Relaxed structures: amorphous Sn71In17Al12 oxide

A learned potential made each cell by melting and quenching, and DFT then relaxed it at 0 K.

A cell of the glass, with its volume free (Al4In6O65Sn25), relaxed in r2SCAN+rVV10:
100
Lattice="10.7565 0 0 0 10.7565 0 0 0 10.7565" pbc="T T T"
Al 9.889 3.544 0.053
O 9.81 7.33 0.051
O 3.168 3.95 0.261
O 2.055 6.811 0.318
Sn 8.438 9.035 0.377
O 2.383 10.092 0.364
O 10.079 10.253 0.396
O 7.193 7.361 0.54
O 8.771 4.833 0.603
Sn 3.971 7.433 0.574
O 4.004 1.514 1.125
O 9.238 2.279 1.139
O 6.872 10.223 1.102
O 5.773 4.244 1.465
Sn 1.935 5.146 1.561
O 1.181 1.558 1.805
Sn 10.144 0.693 2.028
In 9.711 6.263 2.025
Sn 2.685 0.251 2.136
In 7.787 3.542 2.081
O 0.294 4.137 2.111
O 3.626 6.024 2.202
O 4.988 8.12 2.161
O 6.456 1.918 2.327
Sn 4.697 2.847 2.51
O 8.644 8.307 2.468
Sn 6.792 7.359 2.609
O 0.846 6.679 2.725
Sn 6.524 0.056 3.018
O 2.924 3.778 3.039
O 7.908 5.662 3.027
O 2.625 9.139 2.952
O 4.544 10.724 3.1
O 8.511 0.106 3.165
O 0.051 9.78 3.166
Sn 1.083 2.884 3.645
O 10.181 1.811 3.791
O 2.389 1.283 4.017
Sn 1.155 8.208 3.992
O 6.473 8.972 3.975
Al 9.259 9.336 3.963
Sn 4.354 8.885 4.063
O 8.053 3.303 4.249
O 5.294 3.858 4.173
Sn 3.97 5.478 4.16
O 5.791 6.451 4.259
O 0.858 4.475 4.744
O 3.15 7.313 4.712
O 9.936 7.826 4.698
O 6.617 0.953 4.917
Sn 7.078 4.933 4.937
Sn 8.607 1.488 5.001
O 9.111 10.297 5.504
O 1.555 9.442 5.587
O 4.114 10.074 5.742
Sn 2.355 0.601 5.941
O 3.571 4.758 6.034
O 8.633 5.463 5.982
O 0.682 1.613 6.19
O 3.921 1.901 6.351
O 1.016 7.05 6.44
In 1.594 5.054 6.506
Sn 9.712 6.941 6.544
Sn 5.522 0.61 6.619
O 5.948 4.802 6.589
Al 4.766 3.43 6.781
O 6.756 9.754 6.897
O 8.663 1.604 7.06
O 6.236 2.402 7.34
Sn 2.27 8.534 7.253
Sn 8.665 10.145 7.502
O 4.137 7.921 7.593
O 0.829 3.702 7.804
O 9.347 8.369 7.756
Sn 10.516 2.043 7.926
In 4.911 6.015 7.945
O 2.311 10.499 7.875
O 6.686 7.147 8.321
O 9.86 5.951 8.417
O 10.278 0.117 8.499
O 4.108 3.796 8.498
O 2.197 5.743 8.54
O 5.07 0.057 8.558
Sn 5.827 8.913 8.568
Al 7.345 2.839 8.719
O 1.218 8.475 8.989
O 9.131 2.932 9.23
O 6.841 4.516 9.169
Sn 2.136 3.747 9.315
O 7.656 9.738 9.371
O 1.177 1.862 9.548
Sn 0.618 6.64 9.583
In 8.064 6.161 9.657
Sn 1.144 10.485 9.659
O 6.255 2.262 10.094
O 4.768 6.051 10.103
Sn 5.195 4.056 10.32
O 4.764 8.95 10.305
O 0.582 4.61 10.433
In 5.401 0.402 10.622

A cell of the glass, with its volume free (Al4In6O65Sn25), relaxed in r2SCAN+rVV10:
100
Lattice="10.8831 0 0 0 10.8831 0 0 0 10.8831" pbc="T T T"
Sn 5.27 5.136 0.062
Sn 7.652 7.353 0.082
O 3.806 10.725 0.346
O 9.678 7.364 0.506
In 0.745 3.109 0.687
O 4.868 3.239 0.721
O 8.568 10.661 0.681
Sn 8.314 1.882 0.82
O 1.189 10.665 0.884
O 7.294 5.643 1.049
O 3.322 8.29 1.055
O 6.467 8.793 1.084
O 2.54 2.163 1.393
O 10.23 1.743 1.526
Sn 2.787 6.445 1.469
O 2.107 4.558 1.724
O 10.502 4.486 1.806
O 6.502 0.88 1.959
O 4.533 5.525 1.964
Sn 2.774 0.342 2.111
O 7.748 3.046 2.249
Al 10.237 7.604 2.24
Sn 8.622 4.769 2.262
Sn 10.627 0.08 2.426
Sn 7.423 9.989 2.387
Sn 3.78 3.476 2.526
O 1.206 6.883 2.659
O 8.435 8.216 2.774
O 0.172 9.071 2.768
O 4.107 1.366 3.306
O 3.089 9.711 3.33
O 9.767 6.272 3.37
O 8.945 10.861 3.464
O 1.113 0.867 3.627
In 0.754 4.673 3.596
O 5.529 3.497 3.725
Sn 6.075 1.553 3.918
O 7.892 4.921 4.132
O 2.629 3.776 4.176
Sn 1.645 8.385 4.163
O 6.558 10.373 4.228
O 10.487 3.008 4.582
Sn 8.333 7.129 4.575
Al 6.159 4.893 4.738
O 6.341 6.821 4.686
O 3.187 7.268 4.66
In 3.46 0.038 5.065
O 7.711 1.778 5.143
Al 0.517 1.601 5.321
O 10.801 8.045 5.329
O 4.61 5.289 5.403
Sn 8.267 10.761 5.452
In 8.769 3.521 5.621
O 1.08 5.233 5.614
O 1.813 9.816 5.569
O 8.204 8.775 5.813
O 10.24 0.134 5.94
O 5.091 1.075 5.866
O 2.213 1.482 5.961
Sn 4.705 7.272 6.003
Sn 2.929 4.595 6.064
O 6.819 4.209 6.274
O 4.597 9.275 6.431
O 8.842 6.314 6.454
In 0.062 6.486 6.812
Sn 0.442 9.538 6.952
O 0.237 2.32 7.11
O 3.545 6.232 7.398
O 1.56 7.927 7.414
O 7.319 10.65 7.409
O 6.355 6.94 7.479
Sn 5.274 10.8 7.512
O 2.926 3.651 7.747
O 8.913 3.816 7.726
Sn 8.075 7.955 7.666
Sn 2.111 1.872 7.945
Sn 7.289 5.056 8
O 10.007 8.391 8.17
O 1.403 10.716 8.444
O 3.969 1.119 8.594
Sn 10.033 2.523 8.779
O 9.543 0.607 8.921
O 0.484 5.926 8.863
Sn 2.414 6.884 8.899
O 8.525 6.415 9.196
O 3.46 8.727 9.265
O 6.101 4.327 9.361
O 7.854 8.787 9.517
O 5.752 10.284 9.492
Sn 7.842 10.757 9.511
O 1.038 2.468 9.624
Al 10.382 7.21 9.666
O 7.026 1.631 10.117
O 1.049 8.014 10.22
Sn 1.959 9.797 10.161
O 5.733 7.045 10.296
O 3.262 5.833 10.419
In 4.953 1.507 10.474
O 9.348 3.216 10.514
Sn 4.84 8.853 10.752

A cell of the glass, with its volume free (Al4In6O65Sn25), relaxed in r2SCAN+rVV10:
100
Lattice="10.7346 0 0 0 10.7346 0 0 0 10.7346" pbc="T T T"
O 7.535 0.822 0.146
Al 4.24 0.793 0.219
O 8.984 8.952 0.449
O 5.201 5.672 0.567
Al 4.327 4.034 0.691
Sn 7.079 9.618 0.695
O 6.035 3.327 0.78
O 2.669 4.96 0.875
O 1.24 9.597 0.899
Sn 1.204 0.98 1.119
O 2.929 7.742 1.161
O 0.78 2.978 1.311
Sn 9.861 4.222 1.374
O 5.328 0.748 1.578
O 10.546 7.22 1.592
O 8.22 5.494 1.692
O 6.426 7.959 1.747
Sn 7.021 1.883 1.806
O 3.687 2.947 2.011
Sn 4.478 6.822 2.101
Sn 10.271 9.097 2.125
O 2.773 0.237 2.303
O 10.36 0.424 2.25
Al 2.589 9.153 2.312
O 8.83 2.708 2.396
O 7.616 10.638 2.445
Sn 2.092 4.02 2.667
O 0.215 4.828 3.105
Sn 7.554 6.852 3.155
O 5.817 5.812 3.325
O 3.92 8.412 3.327
In 4.287 1.335 3.447
O 3.319 5.497 3.42
O 8.891 8.608 3.542
O 1.181 8.978 3.452
O 6.244 2.431 3.624
Sn 10.005 1.796 3.755
O 1.242 2.462 3.881
Sn 7.291 10.013 4.295
O 5.355 10.487 4.486
O 8.764 6.164 4.607
O 6.582 8.097 4.568
O 3.795 3.164 4.711
O 10.53 0.251 4.904
O 8.239 1.033 4.904
Sn 4.773 4.953 4.919
O 9.3 3.253 5.009
O 2.873 0.622 5.08
Sn 10.365 5.013 5.105
Sn 4.686 8.648 5.218
Sn 1.502 9.945 5.175
Sn 7.241 2.736 5.375
In 9.52 7.914 5.57
O 6.709 4.636 5.658
O 0.532 6.73 5.655
Sn 2.273 2.4 5.776
O 4.35 6.717 5.857
O 8.231 9.555 6.046
O 2.823 8.775 6.074
O 1.01 3.893 6.168
O 0.211 9.252 6.623
Sn 9.569 0.268 6.749
O 6.164 1.976 6.833
O 0.685 1.397 7.004
O 4.401 4.447 6.998
O 5.622 9.363 6.952
O 9.613 4.792 7.116
In 1.466 7.578 7.347
Al 10.518 3.282 7.4
O 8.755 7.412 7.471
O 3.182 2.051 7.565
O 9.112 2.145 7.599
In 7.73 5.489 7.572
Sn 4.335 6.243 7.877
Sn 7.354 8.757 7.904
O 6.205 6.869 7.968
Sn 5.022 2.881 8.208
O 2.308 5.793 8.233
O 8.676 10.346 8.427
In 4.546 9.995 8.572
O 2.324 10.139 8.617
O 3.58 7.936 8.687
Sn 1.707 1.3 8.788
O 6.556 4.186 8.847
O 0.853 3.224 8.857
O 5.031 1.199 9.383
O 0.686 7.822 9.358
In 8.915 1.52 9.603
O 6.385 9.172 9.611
O 3.849 3.867 9.67
Sn 1.861 4.645 9.81
O 8.189 6.305 9.779
O 0.139 0.898 10.066
Sn 2.36 8.7 10.166
Sn 9.864 7.127 10.472
O 2.667 1.541 10.584
O 8.684 3.47 10.608
O 0.059 5.275 10.569
Sn 7.099 4.868 10.708
O 3.989 9.812 10.68

A cell of the glass, with its volume free (Al4In6O65Sn25), relaxed in r2SCAN+rVV10:
100
Lattice="10.8066 0 0 0 10.8066 0 0 0 10.8066" pbc="T T T"
O 6.522 0.658 0.049
O 8.527 2.865 0.339
Sn 1.594 5.452 0.419
O 10.633 6.38 0.513
Al 5.237 7.196 0.498
In 10.481 2.409 0.629
O 6.818 7.904 0.632
O 4.283 8.675 0.648
O 7.189 5.148 0.736
Sn 8.455 6.725 0.732
O 4.2 2.318 0.792
O 1.108 9.089 0.807
In 5.254 4.221 1.076
In 2.789 0.762 1.255
In 6.204 9.789 1.33
O 1.194 3.756 1.44
Sn 10.051 9.956 1.404
In 7.511 1.708 1.767
O 4.861 6.13 1.79
O 8.178 10.353 1.762
O 2.286 6.362 2.112
O 10.482 1.02 2.26
O 6.129 3.061 2.504
O 5.238 0.508 2.585
Sn 1.824 8.255 2.565
O 2.524 10.108 2.789
O 3.727 4.022 2.906
O 8.366 6.662 2.853
Al 4.605 2.279 3.019
O 2.788 1.787 3.192
O 9.039 3.286 3.173
O 10.751 8.748 3.152
Sn 1.671 3.93 3.352
O 0.21 5.331 3.431
O 6.268 8.998 3.482
Sn 3.934 5.917 3.604
O 7.789 1.007 3.789
Sn 9.196 5.093 3.962
Sn 9.672 1.58 4.087
O 3.313 7.771 4.05
Sn 6.072 0.058 4.395
Sn 7.14 7.485 4.432
O 0.632 2.684 4.462
Sn 2.333 0.3 4.571
O 5.672 5.903 4.569
O 0.205 0.142 4.769
O 5.071 1.903 4.754
O 2.469 5.057 4.874
O 8.586 8.742 5.296
Sn 10.697 8.98 5.268
O 4.236 10.379 5.3
O 8.003 5.863 5.385
O 0.29 7.092 5.439
O 1.905 9.422 5.725
O 7.195 3.376 5.876
Al 6.35 4.887 5.966
Sn 3.724 8.536 5.987
O 7.057 0.226 6.143
O 2.497 1.66 6.101
O 9.604 1.938 6.119
O 5.833 8.17 6.081
Sn 0.691 2.746 6.434
O 10.476 4.584 6.482
Sn 1.458 5.926 6.491
Sn 4.413 2.194 6.599
O 4.694 4.141 6.589
O 3.179 6.836 6.942
Sn 8.121 9.674 7.078
Sn 7.814 2.063 7.158
O 10.149 9.524 7.232
O 1.924 4.084 7.492
O 6.314 5.735 7.556
O 5.899 1.604 7.912
Sn 5.867 7.582 8.065
O 4.29 8.941 8.11
O 8.599 0.516 8.246
O 0.673 1.766 8.183
O 0.204 6.608 8.259
Sn 9.852 4.96 8.39
O 8.461 3.473 8.525
O 7.49 8.539 8.515
O 3.712 2.42 8.587
In 4.584 4.805 8.575
Sn 10.567 0.084 8.697
O 1.252 9.453 9.003
Sn 1.961 2.992 9.316
O 8.541 5.727 9.652
O 4.999 6.637 9.653
O 0.308 4.111 9.807
Sn 3.15 9.02 9.786
Sn 5.114 1.587 9.876
O 5.93 3.614 9.873
Sn 0.286 7.852 9.909
Al 7.704 4.102 10.136
O 2.2 7.18 10.109
O 3.658 0.098 10.194
O 3.077 4.533 10.167
O 10.08 0.349 10.559
O 1.501 1.658 10.703
O 9.378 8.483 10.789

A cell of the glass, with its volume free (Al4In6O63Sn24), relaxed in r2SCAN+rVV10:
97
Lattice="10.6732 0 0 0 10.6732 0 0 0 10.6732" pbc="T T T"
Sn 8.255 1.844 0.237
Sn 0.278 9.819 0.205
O 6.795 3.212 0.624
O 0.499 7.838 0.581
O 4.644 1.564 0.775
O 6.608 9.467 0.832
O 9.966 0.805 0.934
O 5.763 6.447 0.898
O 3.286 7.68 0.933
O 10.003 3.319 0.951
O 8.985 6.339 1.382
Sn 3.109 0.55 1.628
O 1.889 2.171 1.595
In 0.114 5.238 1.64
O 2.357 5.24 1.699
Sn 5.167 8.325 1.663
O 7.432 1.034 1.979
O 1.368 9.918 2.045
Sn 5.806 2.344 2.301
Sn 1.798 7.96 2.31
Sn 0.089 1.958 2.448
O 4.827 4.135 2.37
Al 5.608 5.646 2.443
O 4.224 9.853 2.441
Al 7.537 9.901 2.384
O 9.215 9.115 2.485
Sn 2.914 3.726 2.952
O 6.753 8.363 3.047
O 4.519 6.861 3.056
O 0.795 3.79 3.19
O 0.43 6.717 3.163
Sn 8.586 7.128 3.227
O 3.894 1.941 3.25
O 7.064 5.715 3.329
O 9.578 2.057 4.03
O 6.715 2.871 4.086
O 0.919 0.592 4.17
O 9.252 5.259 4.192
O 2.546 8.266 4.208
O 7.641 10.467 4.199
In 9.815 9.775 4.387
O 2.637 5.107 4.457
Sn 0.524 5.11 4.781
Sn 3.916 6.782 4.909
O 8.654 8.041 5.032
Sn 7.345 4.772 5.079
O 3.968 10.644 5.103
Sn 7.878 1.548 5.161
O 5.31 5.259 5.389
Sn 2.185 9.924 5.408
Al 0.187 1.638 5.487
In 6.882 9.029 5.653
O 0.741 3.3 5.84
O 0.431 9.154 5.891
O 5.076 8.182 6.001
O 9.503 0.617 6.107
O 0.428 6.466 6.124
O 8.215 3.218 6.195
O 3.683 3.031 6.332
O 6.442 0.813 6.379
Sn 4.574 1.289 6.362
O 1.697 1.131 6.619
O 3.095 6.718 6.692
O 7.737 5.698 6.8
Al 2.001 3 7.094
In 4.456 4.801 7.272
O 2.768 9.499 7.394
O 7.786 9.323 7.571
In 9.844 9.26 7.564
O 2.392 4.56 7.885
Sn 1.126 6.153 7.9
Sn 4.107 8.042 7.894
Sn 8.378 4.208 7.952
O 10.395 4.519 8.061
O 4.096 1.262 8.337
O 6.277 3.848 8.435
O 5.18 6.406 8.372
Sn 2.221 0.385 8.582
O 10.296 7.388 8.558
O 1.567 2.336 8.822
O 0.357 10.344 8.888
O 2.523 7.126 9.09
O 5.036 9.251 9.127
O 9.092 2.552 9.183
Sn 6.986 9.491 9.474
O 7.016 0.864 9.647
In 5.374 2.345 9.685
Sn 0.178 3.419 9.689
O 8.32 5.202 9.748
O 7.286 7.471 9.665
Sn 6.308 5.626 9.807
O 4.421 4.564 10.11
Sn 9.192 7.185 10.221
O 9.056 9.255 10.193
O 0.942 5.207 10.267
O 2.307 10.577 10.511
Sn 2.972 5.862 10.579

A cell of the glass, with its volume free (Al5In5O63Sn24), relaxed in r2SCAN+rVV10:
97
Lattice="10.5543 0 0 0 10.5543 0 0 0 10.5543" pbc="T T T"
O 0.229 3.296 0.066
Sn 0.665 5.265 0.132
O 5.548 8.506 0.4
Sn 9.101 7.502 0.503
O 3.016 9.418 0.489
O 9.572 0.813 0.602
O 6.134 4.149 0.646
O 5.008 1.053 0.72
Sn 4.16 4.083 0.734
O 7.41 6.298 0.651
O 1.812 6.983 0.743
O 10.457 9.023 0.83
O 8.577 3.074 1.314
O 2.268 4.531 1.324
O 9.798 5.799 1.574
O 4.371 6.442 1.58
O 7.147 0.2 1.817
Sn 10.452 2.241 1.795
Sn 1.538 9.446 1.9
Sn 7.9 4.708 2.079
O 8.155 8.324 2.063
In 6.144 7.572 2.165
O 1.438 0.909 2.289
O 4.157 3.096 2.498
Sn 2.585 6.168 2.532
Sn 5.671 1.384 2.626
Sn 8.894 10.055 2.7
O 2.599 8.195 3.054
O 3.933 0.512 3.219
O 9.274 1.38 3.286
O 0.957 3.218 3.32
O 6.534 3.157 3.31
O 6.759 5.875 3.251
O 0.12 9.293 3.44
Sn 2.629 2.048 3.528
O 5.652 8.898 3.656
O 1.131 5.818 3.84
O 8.881 4.206 3.981
O 3.788 5.444 4.094
Al 5.064 4.083 4.231
O 6.648 0.908 4.422
In 3.732 9.292 4.354
O 9.286 6.891 4.508
Al 0.054 4.176 4.58
Sn 8.109 2.341 4.717
O 8.461 9.643 4.696
O 4.014 2.795 4.928
Sn 7.631 6.051 5.108
O 2.131 0.989 5.203
Sn 6.568 9.587 5.332
Sn 10.01 8.509 5.377
O 10.049 2.548 5.543
O 6.275 4.519 5.492
Sn 2.239 6.036 5.511
O 6.428 7.542 5.867
O 3.309 7.875 5.882
O 4.713 10.246 5.937
O 0.735 4.772 6.099
Sn 3.76 1.429 6.442
O 0.932 7.35 6.437
O 0.534 9.915 6.367
Sn 0.664 1.395 6.672
O 7.509 2.267 6.686
O 8.421 5.107 6.679
O 3.504 5.34 6.847
Al 7.066 3.962 7.148
O 9.034 7.887 7.11
In 4.982 6.823 7.239
O 2.241 2.651 7.25
O 7.138 9.968 7.258
Sn 2.086 8.818 7.42
In 10.142 5.987 7.536
O 5.14 2.159 7.586
O 2.704 0.174 7.804
Al 6.481 1.03 7.862
O 5.703 4.835 7.937
Al 7.755 8.488 8.115
O 10.063 1.212 8.323
Sn 3.032 4.159 8.353
O 3.568 7.868 8.501
O 6.6 7.224 8.622
O 1.36 5.144 8.8
O 7.904 4.033 8.87
O 0.809 8.73 8.914
O 5.165 10.455 8.95
O 7.347 1.184 9.398
Sn 6.593 5.387 9.611
O 9.772 6.326 9.578
Sn 0.018 10.334 9.702
Sn 3.494 0.658 9.847
In 8.905 2.5 9.768
O 3.552 2.848 9.803
O 4.083 5.519 9.772
O 8.287 9.065 9.76
O 1.593 0.877 10.25
Sn 3.7 7.577 10.472
Sn 6.488 10.268 10.506
